Relaxed structures from a DFT study of interstitial H at the Si core of the Frank partial of vacancy type in SiC (P63mc)

They can include metastable forms and reference structures, such as a clean host or a free molecule. Learned potentials proposed many of the starting structures, and made any amorphous part.

The defect in the perfect supercell (C384HSi384, charge +1), relaxed in r2SCAN:
769
Lattice="15.992 -20.1532 0 15.992 20.1532 0 0 0 12.3107" pbc="T T T"
C 15.993 -18.263 0.001
Si 17.776 -17.629 -0.001
C 17.771 -15.739 0
C 15.993 -13.228 -0.001
C 21.324 -13.227 -0.001
Si 7.11 -7.559 -0.001
C 7.109 -5.664 0
C 12.44 -5.664 -0.001
Si 5.334 -5.041 0
Si 10.663 -5.04 -0.001
C 5.332 -3.151 0.001
C 10.663 -3.152 -0.001
Si 3.558 -2.522 0.001
Si 8.887 -2.521 0
C 3.555 -0.626 0.002
C 8.887 -0.626 0
C 14.217 -0.626 -0.001
C 30.196 -0.619 0.004
Si 5.337 -0.001 0.001
Si 10.665 -0.002 -0.001
C 5.333 1.887 0
C 10.663 1.887 -0.001
Si 7.112 2.519 0
Si 12.441 2.518 -0.001
C 7.109 4.413 -0.001
C 12.44 4.413 -0.001
Si 5.335 5.038 -0.001
Si 10.664 5.036 -0.001
C 10.663 6.925 -0.001
Si 8.886 7.556 -0.001
Si 14.217 7.555 -0.001
C 14.217 9.45 -0.001
C 19.547 9.451 -0.001
Si 15.993 10.072 -0.001
Si 21.324 10.074 -0.001
C 15.993 11.963 0
C 21.324 11.964 -0.001
Si 17.771 12.592 0
C 17.769 14.49 0.001
Si 15.993 15.109 0.001
C 15.991 17.007 0.005
Si 15.107 -17.631 1.534
C 15.104 -15.743 1.54
Si 13.327 -15.111 1.536
Si 18.663 -15.111 1.537
C 13.328 -13.228 1.537
C 18.659 -13.226 1.538
Si 11.55 -12.594 1.536
Si 16.883 -12.594 1.537
C 11.551 -10.702 1.537
C 16.882 -10.702 1.537
C 22.212 -10.702 1.538
Si 7.997 -10.078 1.537
Si 13.328 -10.077 1.537
Si 18.659 -10.077 1.537
C 7.997 -8.19 1.538
C 13.328 -8.19 1.537
C 18.658 -8.19 1.537
C 23.989 -8.19 1.537
Si 9.775 -7.558 1.538
Si 15.105 -7.558 1.537
Si 20.435 -7.559 1.537
Si 25.764 -7.562 1.537
C 9.774 -5.664 1.538
C 15.105 -5.664 1.537
C 20.435 -5.664 1.537
C 25.765 -5.665 1.537
Si 7.999 -5.041 1.538
Si 13.328 -5.04 1.538
Si 18.657 -5.04 1.537
Si 23.986 -5.043 1.536
C 2.667 -3.151 1.542
C 7.998 -3.152 1.539
C 13.328 -3.152 1.538
C 18.658 -3.152 1.537
C 23.988 -3.152 1.536
C 29.313 -3.158 1.54
Si 6.223 -2.521 1.54
Si 11.552 -2.52 1.538
Si 16.881 -2.52 1.537
Si 22.208 -2.521 1.536
Si 27.531 -2.533 1.535
C 6.222 -0.626 1.539
C 11.552 -0.626 1.538
C 16.881 -0.626 1.537
C 22.21 -0.626 1.536
C 27.506 -0.632 1.528
Si 2.683 0.003 1.539
Si 8.001 -0.002 1.539
Si 13.329 -0.002 1.538
Si 18.657 -0.002 1.536
Si 23.981 -0.001 1.534
Si 29.212 0.046 1.464
C 2.669 1.889 1.54
C 7.998 1.887 1.539
C 13.328 1.887 1.538
C 18.658 1.887 1.536
C 23.987 1.887 1.534
C 29.311 1.897 1.536
Si 4.451 2.521 1.539
Si 9.777 2.518 1.538
Si 15.105 2.518 1.537
Si 20.433 2.518 1.536
Si 25.758 2.522 1.532
C 4.445 4.414 1.539
C 9.775 4.413 1.538
C 15.105 4.413 1.537
C 20.435 4.413 1.536
C 25.765 4.414 1.535
Si 7.999 5.037 1.538
Si 13.328 5.036 1.538
Si 18.658 5.036 1.537
Si 23.986 5.039 1.535
C 7.997 6.925 1.538
C 13.328 6.925 1.538
C 18.659 6.925 1.537
C 23.989 6.926 1.536
Si 6.222 7.557 1.538
Si 11.551 7.555 1.538
Si 16.882 7.555 1.538
Si 22.211 7.557 1.537
C 11.551 9.45 1.538
C 16.882 9.451 1.538
C 22.212 9.451 1.538
Si 7.997 10.074 1.538
Si 13.328 10.071 1.538
Si 18.659 10.073 1.538
C 13.327 11.962 1.538
C 18.659 11.963 1.538
Si 15.105 12.589 1.538
Si 20.437 12.593 1.538
C 15.104 14.488 1.54
C 20.436 14.489 1.539
Si 13.323 15.097 1.536
Si 18.661 15.109 1.54
Si 16.888 17.623 1.544
C 0.889 -0.619 1.555
H 30.789 -0.749 2.088
C 30.226 -0.672 3.041
C 15.999 -18.255 3.085
Si 17.789 -17.621 3.08
C 17.772 -15.736 3.078
Si 15.995 -15.111 3.077
C 10.662 -13.227 3.075
C 15.993 -13.227 3.076
C 21.325 -13.227 3.077
Si 14.217 -12.594 3.075
Si 19.549 -12.595 3.077
C 8.886 -10.702 3.076
C 14.216 -10.702 3.076
C 19.547 -10.702 3.076
Si 10.662 -10.077 3.076
Si 15.993 -10.077 3.076
Si 21.324 -10.078 3.076
C 10.663 -8.19 3.076
C 15.993 -8.189 3.076
C 21.323 -8.19 3.076
Si 7.11 -7.559 3.077
Si 12.44 -7.558 3.076
Si 17.77 -7.558 3.076
Si 23.1 -7.56 3.076
C 7.109 -5.664 3.077
C 12.44 -5.664 3.076
C 17.77 -5.664 3.076
C 23.1 -5.664 3.075
Si 5.334 -5.042 3.078
Si 10.663 -5.04 3.077
Si 15.993 -5.04 3.076
Si 21.322 -5.041 3.075
Si 26.65 -5.047 3.076
C 5.333 -3.152 3.079
C 10.663 -3.152 3.077
C 15.993 -3.152 3.076
C 21.323 -3.152 3.075
C 26.651 -3.153 3.076
Si 3.561 -2.523 3.081
Si 8.888 -2.521 3.078
Si 14.216 -2.52 3.076
Si 19.545 -2.521 3.075
Si 24.87 -2.523 3.075
C 3.559 -0.625 3.081
C 8.887 -0.626 3.078
C 14.216 -0.626 3.076
C 19.546 -0.626 3.075
C 24.872 -0.627 3.075
Si 0.119 0.048 3.135
Si 5.341 0 3.079
Si 10.665 -0.002 3.077
Si 15.993 -0.002 3.076
Si 21.32 -0.002 3.075
Si 26.635 0.004 3.074
C 5.334 1.888 3.078
C 10.663 1.887 3.077
C 15.993 1.887 3.076
C 21.323 1.887 3.075
C 26.651 1.888 3.073
Si 7.114 2.519 3.078
Si 12.441 2.518 3.077
Si 17.769 2.518 3.075
Si 23.097 2.52 3.074
Si 28.419 2.531 3.075
C 7.11 4.413 3.077
C 12.44 4.413 3.076
C 17.77 4.413 3.076
C 23.1 4.413 3.074
C 28.43 4.416 3.075
Si 5.335 5.039 3.077
Si 10.664 5.036 3.077
Si 15.993 5.036 3.076
Si 21.322 5.037 3.075
Si 26.65 5.041 3.074
C 10.663 6.925 3.077
C 15.993 6.925 3.076
C 21.324 6.925 3.076
Si 8.886 7.556 3.077
Si 14.216 7.554 3.077
Si 19.546 7.556 3.076
Si 24.876 7.558 3.075
C 8.885 9.45 3.076
C 14.216 9.45 3.077
C 19.547 9.451 3.077
Si 10.662 10.072 3.077
Si 15.994 10.071 3.077
Si 21.324 10.074 3.076
C 10.661 11.962 3.076
C 15.994 11.962 3.078
C 21.324 11.963 3.077
Si 12.438 12.587 3.077
Si 17.772 12.589 3.078
C 12.437 14.485 3.078
C 17.773 14.487 3.079
Si 15.998 15.097 3.08
C 15.993 16.995 3.085
Si 14.204 17.547 3.097
Si 15.111 -17.621 4.625
C 15.105 -15.737 4.617
Si 13.328 -15.11 4.614
Si 18.663 -15.111 4.618
C 13.328 -13.227 4.614
C 18.659 -13.226 4.616
Si 11.55 -12.594 4.614
Si 16.883 -12.594 4.615
C 11.551 -10.702 4.615
C 16.882 -10.702 4.615
C 22.212 -10.702 4.615
Si 7.997 -10.078 4.615
Si 13.328 -10.077 4.615
Si 18.659 -10.077 4.615
C 7.997 -8.19 4.616
C 13.328 -8.19 4.615
C 18.658 -8.19 4.615
C 23.989 -8.19 4.615
Si 9.775 -7.558 4.615
Si 15.105 -7.558 4.615
Si 20.435 -7.559 4.615
Si 25.764 -7.562 4.615
C 9.774 -5.664 4.616
C 15.105 -5.664 4.615
C 20.435 -5.664 4.614
C 25.765 -5.665 4.615
Si 7.999 -5.041 4.616
Si 13.328 -5.04 4.615
Si 18.657 -5.04 4.615
Si 23.986 -5.043 4.614
C 2.67 -3.153 4.619
C 7.998 -3.152 4.617
C 13.328 -3.152 4.615
C 18.658 -3.152 4.614
C 23.988 -3.153 4.614
C 29.312 -3.167 4.629
Si 6.224 -2.521 4.618
Si 11.552 -2.52 4.616
Si 16.881 -2.52 4.615
Si 22.209 -2.521 4.614
Si 27.537 -2.53 4.614
C 0.914 -0.631 4.645
C 6.223 -0.626 4.618
C 11.551 -0.626 4.616
C 16.881 -0.626 4.615
C 22.211 -0.626 4.614
C 27.561 -0.628 4.595
Si 2.696 0.002 4.629
Si 8.002 -0.002 4.617
Si 13.329 -0.002 4.615
Si 18.657 -0.002 4.614
Si 23.983 -0.001 4.613
Si 29.312 0.023 4.628
C 2.672 1.888 4.619
C 7.999 1.887 4.617
C 13.328 1.887 4.615
C 18.658 1.887 4.614
C 23.988 1.887 4.612
C 29.328 1.887 4.601
Si 4.453 2.522 4.618
Si 9.777 2.518 4.616
Si 15.105 2.518 4.615
Si 20.433 2.519 4.614
Si 25.76 2.522 4.613
C 4.445 4.414 4.617
C 9.775 4.413 4.616
C 15.105 4.412 4.615
C 20.435 4.413 4.614
C 25.765 4.413 4.613
Si 7.999 5.037 4.616
Si 13.328 5.036 4.615
Si 18.658 5.036 4.614
Si 23.986 5.039 4.613
C 7.998 6.925 4.616
C 13.328 6.925 4.615
C 18.659 6.925 4.615
C 23.989 6.926 4.614
Si 6.222 7.557 4.616
Si 11.551 7.555 4.616
Si 16.882 7.555 4.615
Si 22.211 7.557 4.615
C 11.551 9.45 4.615
C 16.882 9.45 4.616
C 22.212 9.451 4.615
Si 7.997 10.074 4.615
Si 13.328 10.071 4.616
Si 18.659 10.073 4.616
C 13.327 11.962 4.616
C 18.659 11.963 4.617
Si 15.105 12.587 4.617
Si 20.437 12.592 4.616
C 15.105 14.485 4.619
C 20.437 14.488 4.617
Si 13.324 15.091 4.622
Si 18.663 15.108 4.619
Si 16.89 17.62 4.625
C 24.884 -0.626 6.146
C 30.216 -0.628 6.13
Si 26.656 0 6.149
C 26.657 1.886 6.147
C 28.433 4.411 6.15
C 15.997 -18.265 6.157
Si 17.777 -17.63 6.159
C 17.771 -15.739 6.155
Si 15.996 -15.111 6.157
C 10.663 -13.228 6.152
C 15.994 -13.227 6.154
C 21.325 -13.227 6.155
Si 14.217 -12.594 6.154
Si 19.549 -12.595 6.155
C 8.886 -10.702 6.154
C 14.216 -10.702 6.154
C 19.547 -10.702 6.154
Si 10.662 -10.077 6.154
Si 15.993 -10.077 6.154
Si 21.324 -10.078 6.154
C 10.663 -8.19 6.154
C 15.993 -8.19 6.154
C 21.323 -8.19 6.154
Si 7.11 -7.559 6.155
Si 12.44 -7.558 6.154
Si 17.77 -7.558 6.154
Si 23.099 -7.56 6.154
C 7.11 -5.664 6.155
C 12.44 -5.664 6.154
C 17.77 -5.664 6.153
C 23.1 -5.665 6.153
Si 5.335 -5.042 6.156
Si 10.663 -5.04 6.155
Si 15.993 -5.04 6.154
Si 21.322 -5.041 6.153
Si 26.651 -5.045 6.154
C 5.334 -3.152 6.157
C 10.663 -3.152 6.155
C 15.993 -3.152 6.154
C 21.323 -3.152 6.153
C 26.654 -3.152 6.152
Si 3.561 -2.523 6.16
Si 8.888 -2.521 6.156
Si 14.216 -2.52 6.154
Si 19.545 -2.521 6.153
Si 24.874 -2.523 6.152
C 3.564 -0.627 6.164
C 8.887 -0.626 6.156
C 14.216 -0.626 6.154
C 19.546 -0.626 6.153
Si 0.011 0.004 6.171
Si 5.342 -0.001 6.16
Si 10.665 -0.002 6.155
Si 15.993 -0.002 6.154
Si 21.321 -0.001 6.152
C 5.335 1.887 6.157
C 10.663 1.887 6.155
C 15.993 1.887 6.154
C 21.323 1.887 6.152
Si 7.113 2.519 6.156
Si 12.441 2.518 6.154
Si 17.769 2.518 6.153
Si 23.097 2.519 6.152
Si 28.429 2.521 6.154
C 7.11 4.413 6.155
C 12.44 4.413 6.154
C 17.77 4.413 6.153
C 23.1 4.413 6.152
Si 5.335 5.039 6.156
Si 10.664 5.036 6.155
Si 15.993 5.036 6.154
Si 21.322 5.037 6.153
Si 26.653 5.039 6.151
C 10.663 6.925 6.154
C 15.993 6.925 6.154
C 21.324 6.925 6.153
Si 8.886 7.556 6.155
Si 14.216 7.554 6.154
Si 19.547 7.556 6.154
Si 24.877 7.557 6.153
C 8.885 9.45 6.154
C 14.217 9.45 6.155
C 19.547 9.451 6.155
Si 10.662 10.072 6.154
Si 15.994 10.072 6.155
Si 21.324 10.074 6.154
C 10.661 11.962 6.154
C 15.994 11.962 6.156
C 21.324 11.963 6.155
Si 12.438 12.587 6.156
Si 17.771 12.591 6.156
C 12.437 14.484 6.158
C 17.771 14.488 6.156
Si 15.995 15.106 6.158
C 15.994 17 6.159
Si 14.219 17.623 6.158
Si 15.107 -17.63 7.696
C 15.106 -15.74 7.693
Si 13.329 -15.113 7.691
Si 18.662 -15.114 7.695
C 13.328 -13.228 7.691
C 18.659 -13.227 7.693
Si 11.551 -12.595 7.692
Si 16.883 -12.594 7.693
C 11.551 -10.702 7.692
C 16.882 -10.702 7.693
C 22.212 -10.702 7.693
Si 7.997 -10.078 7.693
Si 13.328 -10.077 7.692
Si 18.659 -10.077 7.693
C 7.997 -8.19 7.693
C 13.328 -8.19 7.693
C 18.658 -8.19 7.693
C 23.989 -8.19 7.693
Si 9.775 -7.558 7.693
Si 15.105 -7.558 7.693
Si 20.435 -7.559 7.692
Si 25.765 -7.561 7.693
C 9.774 -5.664 7.693
C 15.105 -5.664 7.693
C 20.435 -5.664 7.692
C 25.765 -5.664 7.692
Si 7.999 -5.041 7.694
Si 13.328 -5.04 7.693
Si 18.657 -5.04 7.692
Si 23.987 -5.042 7.692
C 2.667 -3.152 7.696
C 7.998 -3.152 7.695
C 13.328 -3.152 7.693
C 18.658 -3.152 7.692
C 23.989 -3.152 7.69
C 29.32 -3.151 7.693
Si 6.224 -2.521 7.696
Si 11.552 -2.52 7.694
Si 16.881 -2.52 7.692
Si 22.21 -2.521 7.691
Si 27.541 -2.523 7.691
C 0.891 -0.626 7.701
C 6.223 -0.626 7.697
C 11.552 -0.626 7.694
C 16.881 -0.626 7.692
C 22.214 -0.626 7.689
C 27.546 -0.627 7.685
Si 2.672 0 7.699
Si 8.001 -0.002 7.696
Si 13.329 -0.002 7.693
Si 18.657 -0.002 7.691
Si 23.988 -0.001 7.688
Si 29.317 0 7.685
C 2.668 1.887 7.696
C 7.999 1.887 7.695
C 13.328 1.887 7.693
C 18.658 1.887 7.692
C 23.99 1.887 7.688
C 29.322 1.886 7.687
Si 4.448 2.52 7.695
Si 9.777 2.518 7.694
Si 15.105 2.518 7.693
Si 20.433 2.519 7.691
Si 25.763 2.52 7.689
C 4.444 4.413 7.694
C 9.775 4.413 7.693
C 15.105 4.412 7.693
C 20.435 4.413 7.691
C 25.767 4.412 7.689
Si 7.999 5.037 7.694
Si 13.328 5.036 7.693
Si 18.658 5.036 7.692
Si 23.987 5.038 7.691
C 7.998 6.925 7.693
C 13.328 6.925 7.693
C 18.659 6.925 7.693
C 23.989 6.925 7.692
Si 6.222 7.557 7.694
Si 11.551 7.555 7.693
Si 16.882 7.555 7.693
Si 22.212 7.557 7.692
C 11.551 9.45 7.693
C 16.882 9.45 7.694
C 22.213 9.451 7.693
Si 7.997 10.074 7.693
Si 13.328 10.071 7.694
Si 18.659 10.073 7.694
C 13.328 11.962 7.694
C 18.659 11.963 7.694
Si 15.105 12.591 7.695
Si 20.436 12.593 7.694
C 15.105 14.488 7.695
C 20.436 14.489 7.695
Si 13.328 15.108 7.695
Si 18.661 15.11 7.696
Si 16.885 17.63 7.699
C 15.994 -18.266 9.234
Si 17.773 -17.632 9.234
C 17.771 -15.74 9.233
Si 15.996 -15.113 9.232
C 10.663 -13.228 9.23
C 15.993 -13.227 9.232
C 21.324 -13.228 9.232
Si 14.217 -12.594 9.23
Si 19.549 -12.595 9.232
C 8.886 -10.702 9.231
C 14.216 -10.702 9.231
C 19.547 -10.702 9.232
Si 10.662 -10.077 9.231
Si 15.993 -10.077 9.232
Si 21.324 -10.078 9.232
C 10.663 -8.19 9.232
C 15.993 -8.19 9.232
C 21.323 -8.19 9.231
Si 7.109 -7.559 9.232
Si 12.44 -7.558 9.232
Si 17.77 -7.558 9.231
Si 23.099 -7.56 9.231
C 7.109 -5.664 9.233
C 12.44 -5.664 9.232
C 17.77 -5.664 9.231
C 23.1 -5.664 9.23
Si 5.333 -5.041 9.233
Si 10.663 -5.04 9.232
Si 15.993 -5.04 9.231
Si 21.322 -5.041 9.23
Si 26.653 -5.043 9.231
C 5.332 -3.151 9.234
C 10.663 -3.152 9.233
C 15.993 -3.152 9.231
C 21.323 -3.152 9.229
C 26.654 -3.152 9.229
Si 3.558 -2.521 9.236
Si 8.887 -2.521 9.233
Si 14.216 -2.52 9.232
Si 19.545 -2.521 9.23
Si 24.874 -2.522 9.229
C 3.555 -0.626 9.237
C 8.887 -0.626 9.234
C 14.216 -0.626 9.232
C 19.547 -0.626 9.229
C 24.877 -0.626 9.227
C 30.209 -0.627 9.223
Si 0.003 0.001 9.236
Si 5.335 -0.001 9.235
Si 10.665 -0.002 9.233
Si 15.993 -0.002 9.231
Si 21.321 -0.002 9.228
Si 26.65 -0.001 9.223
C 5.333 1.887 9.234
C 10.663 1.887 9.233
C 15.993 1.887 9.231
C 21.323 1.887 9.229
C 26.655 1.887 9.226
Si 7.112 2.519 9.233
Si 12.441 2.518 9.232
Si 17.769 2.518 9.231
Si 23.098 2.519 9.227
Si 28.429 2.521 9.226
C 7.109 4.413 9.233
C 12.44 4.413 9.232
C 17.77 4.413 9.231
C 23.101 4.413 9.229
C 28.432 4.413 9.229
Si 5.334 5.038 9.233
Si 10.664 5.036 9.232
Si 15.993 5.036 9.232
Si 21.322 5.037 9.23
Si 26.653 5.039 9.229
C 10.663 6.925 9.232
C 15.993 6.925 9.232
C 21.324 6.925 9.231
Si 8.886 7.556 9.232
Si 14.217 7.555 9.232
Si 19.547 7.556 9.232
Si 24.877 7.558 9.231
C 8.886 9.451 9.232
C 14.217 9.45 9.232
C 19.547 9.451 9.232
Si 10.662 10.073 9.232
Si 15.993 10.072 9.232
Si 21.324 10.074 9.232
C 10.662 11.963 9.232
C 15.993 11.963 9.233
C 21.324 11.964 9.233
Si 12.439 12.591 9.232
Si 17.771 12.592 9.233
C 12.439 14.489 9.232
C 17.77 14.489 9.234
Si 15.995 15.11 9.234
C 15.993 17.002 9.236
Si 14.217 17.629 9.232
Si 15.104 -17.629 10.768
C 15.105 -15.739 10.771
Si 13.328 -15.111 10.767
Si 18.661 -15.114 10.771
C 13.328 -13.227 10.769
C 18.659 -13.227 10.771
Si 11.55 -12.594 10.769
Si 16.883 -12.595 10.771
C 11.551 -10.702 10.77
C 16.882 -10.702 10.771
C 22.212 -10.702 10.771
Si 7.997 -10.078 10.77
Si 13.328 -10.077 10.77
Si 18.659 -10.077 10.771
C 7.997 -8.19 10.771
C 13.328 -8.19 10.77
C 18.658 -8.19 10.77
C 23.989 -8.19 10.77
Si 9.774 -7.558 10.771
Si 15.105 -7.558 10.77
Si 20.435 -7.559 10.77
Si 25.765 -7.561 10.77
C 9.774 -5.664 10.771
C 15.105 -5.664 10.77
C 20.435 -5.664 10.77
C 25.765 -5.665 10.769
Si 7.998 -5.04 10.771
Si 13.328 -5.04 10.771
Si 18.657 -5.04 10.77
Si 23.986 -5.042 10.769
C 2.665 -3.151 10.774
C 7.997 -3.152 10.772
C 13.328 -3.152 10.771
C 18.658 -3.152 10.769
C 23.988 -3.152 10.767
C 29.318 -3.151 10.771
Si 6.223 -2.521 10.773
Si 11.552 -2.52 10.771
Si 16.881 -2.52 10.77
Si 22.209 -2.521 10.768
Si 27.538 -2.523 10.767
C 0.887 -0.625 10.778
C 6.221 -0.626 10.773
C 11.552 -0.626 10.771
C 16.882 -0.626 10.77
C 22.209 -0.626 10.767
C 27.54 -0.626 10.764
Si 2.67 0 10.774
Si 8 -0.002 10.772
Si 13.329 -0.002 10.771
Si 18.657 -0.002 10.769
Si 23.981 -0.001 10.763
Si 29.312 0.002 10.754
C 2.667 1.887 10.773
C 7.998 1.887 10.772
C 13.328 1.887 10.771
C 18.659 1.887 10.769
C 23.987 1.887 10.766
C 29.319 1.888 10.766
Si 4.447 2.52 10.772
Si 9.776 2.518 10.771
Si 15.105 2.518 10.77
Si 20.434 2.518 10.768
Si 25.76 2.522 10.763
C 4.444 4.413 10.772
C 9.775 4.413 10.771
C 15.105 4.412 10.77
C 20.436 4.413 10.769
C 25.766 4.414 10.767
Si 7.999 5.037 10.771
Si 13.328 5.036 10.771
Si 18.658 5.036 10.77
Si 23.986 5.039 10.768
C 7.998 6.925 10.771
C 13.328 6.925 10.771
C 18.659 6.925 10.77
C 23.989 6.926 10.769
Si 6.222 7.557 10.771
Si 11.551 7.555 10.771
Si 16.882 7.555 10.771
Si 22.211 7.557 10.77
C 11.551 9.451 10.771
C 16.882 9.451 10.771
C 22.212 9.451 10.771
Si 7.997 10.074 10.771
Si 13.328 10.072 10.771
Si 18.659 10.073 10.771
C 13.328 11.963 10.771
C 18.659 11.964 10.772
Si 15.105 12.592 10.772
Si 20.436 12.594 10.771
C 15.104 14.49 10.773
C 20.435 14.49 10.772
Si 13.327 15.108 10.771
Si 18.66 15.111 10.773
Si 16.883 17.631 10.774
Si 15.997 -20.142 12.306
Si 15.995 -15.113 12.309
C 10.662 -13.227 12.308
Si 14.216 -12.594 12.308
Si 19.549 -12.595 12.309
C 8.886 -10.702 12.309
C 14.216 -10.702 12.309
C 19.547 -10.702 12.309
Si 10.662 -10.077 12.309
Si 15.993 -10.077 12.309
Si 21.324 -10.078 12.309
C 10.663 -8.19 12.309
C 15.993 -8.19 12.309
C 21.323 -8.19 12.309
Si 12.44 -7.558 12.309
Si 17.77 -7.558 12.309
Si 23.1 -7.56 12.309
C 17.77 -5.664 12.309
C 23.1 -5.664 12.308
Si 15.993 -5.04 12.309
Si 21.322 -5.041 12.308
Si 26.651 -5.046 12.307
C 15.993 -3.152 12.309
C 21.323 -3.152 12.308
C 26.651 -3.153 12.306
Si 14.216 -2.52 12.309
Si 19.545 -2.521 12.308
Si 24.871 -2.523 12.306
C 19.546 -0.626 12.308
C 24.867 -0.627 12.303
Si 15.993 -0.002 12.309
Si 21.32 -0.002 12.307
Si 26.629 0.002 12.288
C 15.993 1.887 12.309
C 21.323 1.887 12.307
C 26.65 1.888 12.303
Si 17.769 2.518 12.308
Si 23.097 2.519 12.306
Si 28.42 2.532 12.294
C 17.77 4.413 12.309
C 23.101 4.413 12.307
C 28.43 4.417 12.307
Si 15.993 5.036 12.309
Si 21.322 5.037 12.308
Si 26.65 5.041 12.306
C 15.993 6.925 12.309
C 21.324 6.925 12.309
Si 19.546 7.556 12.309
Si 24.876 7.558 12.308
C 8.886 9.451 12.309
Si 10.662 10.072 12.309
C 10.662 11.963 12.309
Si 12.438 12.589 12.309
C 12.437 14.486 12.308
Si 14.211 17.623 12.307
